Relaxed structures from a DFT study of SiHI3 adsorbed on Si-terminated hexagonal MoSi2(10-11)

They can include metastable forms and reference structures, such as a clean host or a free molecule. Learned potentials proposed many of the starting structures, and made any amorphous part.

A slab (HI3Mo18Si43), relaxed in rev-vdW-DF2 with the first 27 atoms held:
65
Lattice="10.3614 0 0 -1.1248 10.3002 0 0 0 25" pbc="T T F"
Si 4.466 0.665 6
Si 9.451 2.389 6.018
Si 7.545 4.098 6
Si 2.169 5.822 6.018
Si 0.262 7.532 6
Si 5.248 9.255 6.018
Si 1.502 1.751 6.596
Si 4.58 5.184 6.596
Si 7.659 8.617 6.596
Si 7.383 1.099 7.139
Mo 5.476 2.832 7.148
Si 0.1 4.532 7.139
Mo 8.555 6.265 7.148
Si 3.179 7.965 7.139
Mo 1.273 9.699 7.148
Mo 9.818 0.487 7.717
Mo 2.536 3.92 7.717
Mo 5.614 7.354 7.717
Si 3.408 1.566 8.296
Mo 8.417 3.292 8.287
Si 6.487 4.999 8.296
Mo 1.134 6.726 8.287
Si -0.796 8.433 8.296
Mo 4.213 10.159 8.287
Si 0.491 2.657 8.839
Si 3.57 6.09 8.839
Si 6.649 9.524 8.839
Si 1.392 0.372 9.373
Si 6.367 2.106 9.431
Si 4.469 3.805 9.375
Si 9.444 5.539 9.429
Si 7.549 7.239 9.374
Si 2.162 8.971 9.431
Si 8.772 1.476 10.077
Si 1.488 4.915 10.084
Si 4.567 8.348 10.084
Mo 2.342 2.557 10.48
Mo 5.422 5.991 10.48
Mo 8.502 9.421 10.477
Si 4.275 0.841 10.589
Si 7.352 4.274 10.59
Si 0.072 7.704 10.589
Mo 6.708 0.195 11.178
Mo 9.783 3.624 11.168
Mo 2.501 7.058 11.184
Mo 5.26 3.054 11.616
Mo 8.339 6.486 11.614
Mo 1.055 9.919 11.612
Si 0.311 1.279 11.838
Si 3.396 4.712 11.837
Si 6.476 8.148 11.841
Si 7.665 2.407 12.228
Si 0.375 5.835 12.231
Si 3.456 9.275 12.231
Si 8.779 0.013 12.828
Si 3.21 1.724 12.821
Si 1.486 3.451 12.831
Si 6.31 5.176 12.821
Si 4.575 6.888 12.832
Si 9.387 8.602 12.825
H 5.181 3.005 14.764
I 8.299 2.869 15.601
I 4.415 10.22 15.707
Si 5.899 2.349 15.895
I 5.083 3.212 18.034

A slab (HI3Mo18Si43), relaxed in rev-vdW-DF2 with the first 27 atoms held:
65
Lattice="10.3614 0 0 -1.1248 10.3002 0 0 0 25" pbc="T T F"
Si 4.466 0.665 6
Si 9.451 2.389 6.018
Si 7.545 4.098 6
Si 2.169 5.822 6.018
Si 0.262 7.532 6
Si 5.248 9.255 6.018
Si 1.502 1.751 6.596
Si 4.58 5.184 6.596
Si 7.659 8.617 6.596
Si 7.383 1.099 7.139
Mo 5.476 2.832 7.148
Si 0.1 4.532 7.139
Mo 8.555 6.265 7.148
Si 3.179 7.965 7.139
Mo 1.273 9.699 7.148
Mo 9.818 0.487 7.717
Mo 2.536 3.92 7.717
Mo 5.614 7.354 7.717
Si 3.408 1.566 8.296
Mo 8.417 3.292 8.287
Si 6.487 4.999 8.296
Mo 1.134 6.726 8.287
Si -0.796 8.433 8.296
Mo 4.213 10.159 8.287
Si 0.491 2.657 8.839
Si 3.57 6.09 8.839
Si 6.649 9.524 8.839
Si 1.39 0.373 9.374
Si 6.365 2.106 9.43
Si 4.47 3.806 9.375
Si 9.443 5.537 9.432
Si 7.549 7.239 9.375
Si 2.162 8.973 9.429
Si 8.77 1.48 10.085
Si 1.487 4.915 10.084
Si 4.567 8.344 10.079
Mo 2.342 2.56 10.478
Mo 5.424 5.989 10.477
Mo 8.498 9.424 10.48
Si 4.273 0.841 10.591
Si 7.354 4.272 10.592
Si 0.071 7.707 10.59
Mo 6.704 0.191 11.171
Mo 9.783 3.622 11.181
Mo 2.503 7.061 11.171
Mo 5.259 3.053 11.616
Mo 8.338 6.489 11.617
Mo 1.057 9.921 11.612
Si 0.32 1.278 11.837
Si 3.398 4.716 11.839
Si 6.47 8.147 11.837
Si 7.659 2.401 12.231
Si 0.377 5.838 12.23
Si 3.456 9.268 12.228
Si 8.769 0.014 12.831
Si 3.223 1.732 12.826
Si 1.498 3.456 12.831
Si 6.302 5.172 12.827
Si 4.572 6.886 12.827
Si 9.391 8.603 12.826
I 4.252 9.865 15.589
I 1.575 6.84 15.654
I 1.487 0.346 16.326
Si 2.169 9.024 16.614
H 2.429 8.844 18.064

A slab (HI3Mo18Si43), relaxed in rev-vdW-DF2 with the first 27 atoms held:
65
Lattice="10.3614 0 0 -1.1248 10.3002 0 0 0 25" pbc="T T F"
Si 4.466 0.665 6
Si 9.451 2.389 6.018
Si 7.545 4.098 6
Si 2.169 5.822 6.018
Si 0.262 7.532 6
Si 5.248 9.255 6.018
Si 1.502 1.751 6.596
Si 4.58 5.184 6.596
Si 7.659 8.617 6.596
Si 7.383 1.099 7.139
Mo 5.476 2.832 7.148
Si 0.1 4.532 7.139
Mo 8.555 6.265 7.148
Si 3.179 7.965 7.139
Mo 1.273 9.699 7.148
Mo 9.818 0.487 7.717
Mo 2.536 3.92 7.717
Mo 5.614 7.354 7.717
Si 3.408 1.566 8.296
Mo 8.417 3.292 8.287
Si 6.487 4.999 8.296
Mo 1.134 6.726 8.287
Si -0.796 8.433 8.296
Mo 4.213 10.159 8.287
Si 0.491 2.657 8.839
Si 3.57 6.09 8.839
Si 6.649 9.524 8.839
Si 1.391 0.372 9.375
Si 6.365 2.106 9.431
Si 4.47 3.806 9.375
Si 9.445 5.537 9.431
Si 7.549 7.239 9.371
Si 2.161 8.973 9.43
Si 8.771 1.483 10.085
Si 1.489 4.91 10.081
Si 4.566 8.348 10.083
Mo 2.345 2.554 10.475
Mo 5.418 5.992 10.478
Mo 8.501 9.425 10.477
Si 4.276 0.839 10.592
Si 7.356 4.275 10.596
Si 0.068 7.711 10.586
Mo 6.704 0.191 11.182
Mo 9.79 3.627 11.189
Mo 2.498 7.058 11.17
Mo 5.261 3.054 11.618
Mo 8.336 6.49 11.609
Mo 1.056 9.919 11.618
Si 0.317 1.278 11.835
Si 3.392 4.715 11.844
Si 6.473 8.145 11.832
Si 7.661 2.399 12.233
Si 0.382 5.858 12.228
Si 3.454 9.269 12.233
Si 8.776 0.016 12.829
Si 3.231 1.738 12.826
Si 1.505 3.447 12.822
Si 6.29 5.181 12.824
Si 4.56 6.891 12.832
Si 9.377 8.598 12.831
H 8.72 4.409 14.175
Si 9.138 4.435 15.606
I 0.691 6.003 15.719
I 9.825 2.17 16.248
I 7.267 5.249 16.957

A slab (HI3Mo18Si43), relaxed in rev-vdW-DF2 with the first 27 atoms held:
65
Lattice="10.3614 0 0 -1.1248 10.3002 0 0 0 25" pbc="T T F"
Si 4.466 0.665 6
Si 9.451 2.389 6.018
Si 7.545 4.098 6
Si 2.169 5.822 6.018
Si 0.262 7.532 6
Si 5.248 9.255 6.018
Si 1.502 1.751 6.596
Si 4.58 5.184 6.596
Si 7.659 8.617 6.596
Si 7.383 1.099 7.139
Mo 5.476 2.832 7.148
Si 0.1 4.532 7.139
Mo 8.555 6.265 7.148
Si 3.179 7.965 7.139
Mo 1.273 9.699 7.148
Mo 9.818 0.487 7.717
Mo 2.536 3.92 7.717
Mo 5.614 7.354 7.717
Si 3.408 1.566 8.296
Mo 8.417 3.292 8.287
Si 6.487 4.999 8.296
Mo 1.134 6.726 8.287
Si -0.796 8.433 8.296
Mo 4.213 10.159 8.287
Si 0.491 2.657 8.839
Si 3.57 6.09 8.839
Si 6.649 9.524 8.839
Si 1.391 0.373 9.375
Si 6.364 2.104 9.432
Si 4.471 3.806 9.375
Si 9.444 5.539 9.43
Si 7.549 7.239 9.374
Si 2.16 8.973 9.43
Si 8.768 1.482 10.087
Si 1.486 4.913 10.081
Si 4.565 8.348 10.085
Mo 2.345 2.557 10.472
Mo 5.422 5.992 10.479
Mo 8.501 9.426 10.478
Si 4.274 0.839 10.596
Si 7.351 4.272 10.591
Si 0.068 7.706 10.594
Mo 6.704 0.191 11.181
Mo 9.783 3.625 11.172
Mo 2.5 7.059 11.167
Mo 5.257 3.056 11.619
Mo 8.339 6.488 11.614
Mo 1.056 9.919 11.617
Si 0.322 1.284 11.84
Si 3.398 4.72 11.837
Si 6.474 8.146 11.832
Si 7.66 2.41 12.238
Si 0.378 5.831 12.232
Si 3.456 9.264 12.233
Si 8.776 0.025 12.828
Si 3.213 1.743 12.827
Si 1.491 3.462 12.816
Si 6.308 5.176 12.832
Si 4.562 6.885 12.832
Si 9.369 8.6 12.824
I 1.094 7.112 15.579
I 9.838 3.436 15.957
I 3.476 3.982 16.424
Si 1.251 4.949 16.747
H 1.036 5.184 18.197

A slab (HI3Mo18Si43), relaxed in rev-vdW-DF2 with the first 27 atoms held:
65
Lattice="10.3614 0 0 -1.1248 10.3002 0 0 0 25" pbc="T T F"
Si 4.466 0.665 6
Si 9.451 2.389 6.018
Si 7.545 4.098 6
Si 2.169 5.822 6.018
Si 0.262 7.532 6
Si 5.248 9.255 6.018
Si 1.502 1.751 6.596
Si 4.58 5.184 6.596
Si 7.659 8.617 6.596
Si 7.383 1.099 7.139
Mo 5.476 2.832 7.148
Si 0.1 4.532 7.139
Mo 8.555 6.265 7.148
Si 3.179 7.965 7.139
Mo 1.273 9.699 7.148
Mo 9.818 0.487 7.717
Mo 2.536 3.92 7.717
Mo 5.614 7.354 7.717
Si 3.408 1.566 8.296
Mo 8.417 3.292 8.287
Si 6.487 4.999 8.296
Mo 1.134 6.726 8.287
Si -0.796 8.433 8.296
Mo 4.213 10.159 8.287
Si 0.491 2.657 8.839
Si 3.57 6.09 8.839
Si 6.649 9.524 8.839
Si 1.391 0.372 9.371
Si 6.365 2.107 9.43
Si 4.47 3.806 9.375
Si 9.444 5.539 9.431
Si 7.549 7.239 9.375
Si 2.162 8.971 9.431
Si 8.769 1.481 10.083
Si 1.488 4.916 10.085
Si 4.567 8.343 10.081
Mo 2.344 2.558 10.477
Mo 5.424 5.988 10.475
Mo 8.497 9.425 10.478
Si 4.271 0.844 10.586
Si 7.354 4.272 10.592
Si 0.074 7.708 10.595
Mo 6.701 0.192 11.169
Mo 9.783 3.625 11.182
Mo 2.508 7.06 11.189
Mo 5.26 3.053 11.618
Mo 8.34 6.488 11.617
Mo 1.054 9.924 11.609
Si 0.315 1.279 11.832
Si 3.396 4.712 11.835
Si 6.471 8.148 11.844
Si 7.658 2.402 12.233
Si 0.378 5.832 12.233
Si 3.461 9.291 12.228
Si 8.764 0.025 12.832
Si 3.22 1.731 12.831
Si 1.494 3.449 12.829
Si 6.31 5.172 12.826
Si 4.583 6.88 12.822
Si 9.368 8.614 12.823
H 1.437 7.851 14.176
Si 1.855 7.879 15.608
I 3.773 9.442 15.715
I 2.535 5.613 16.255
I -0.015 8.703 16.954
